Relaxed crystal structures

Li3BiS3 (R-3), relaxed in r2SCAN:
{"group": "R-3", "cell": {"a": 7.09, "c": 19.708}, "sites": [["Li", "18f", 0.0121, 0.3059, 0.1206], ["Bi", "6c", 0, 0, 0.3284], ["S", "18f", 0.0095, 0.3681, 0.913]]}

Li3VS4 (I-42m), relaxed in r2SCAN:
{"group": "I-42m", "cell": {"a": 5.873, "c": 9.53}, "sites": [["V", "2a", 0, 0, 0], ["Li", "2b", 0, 0, 0.5], ["Li", "4c", 0, 0.5, 0], ["S", "8i", 0.2173, 0.2173, 0.1239]]}

Na4GeS4 (P-421c), relaxed in r2SCAN:
{"group": "P-42_1c", "cell": {"a": 7.703, "c": 6.861}, "sites": [["Ge", "2a", 0, 0, 0], ["S", "8e", 0.0878, 0.2245, 0.1806], ["Na", "8e", 0.9078, 0.3011, 0.5291]]}

Li4SnS4 (I41/amd), relaxed in r2SCAN:
{"group": "I4_1/amd", "origin": 2, "cell": {"a": 8.788, "c": 9.034}, "sites": [["Li", "16f", 0.1503, 0, 0], ["Sn", "4b", 0, 0.25, 0.375], ["S", "16h", 0, 0.0189, 0.2287]]}

LiGaS2 (I-42d), relaxed in PBEsol:
{"group": "I-42d", "cell": {"a": 5.553, "c": 10.228}, "sites": [["Ga", "4a", 0, 0, 0], ["Li", "4b", 0, 0, 0.5], ["S", "8d", 0.2306, 0.25, 0.125]]}
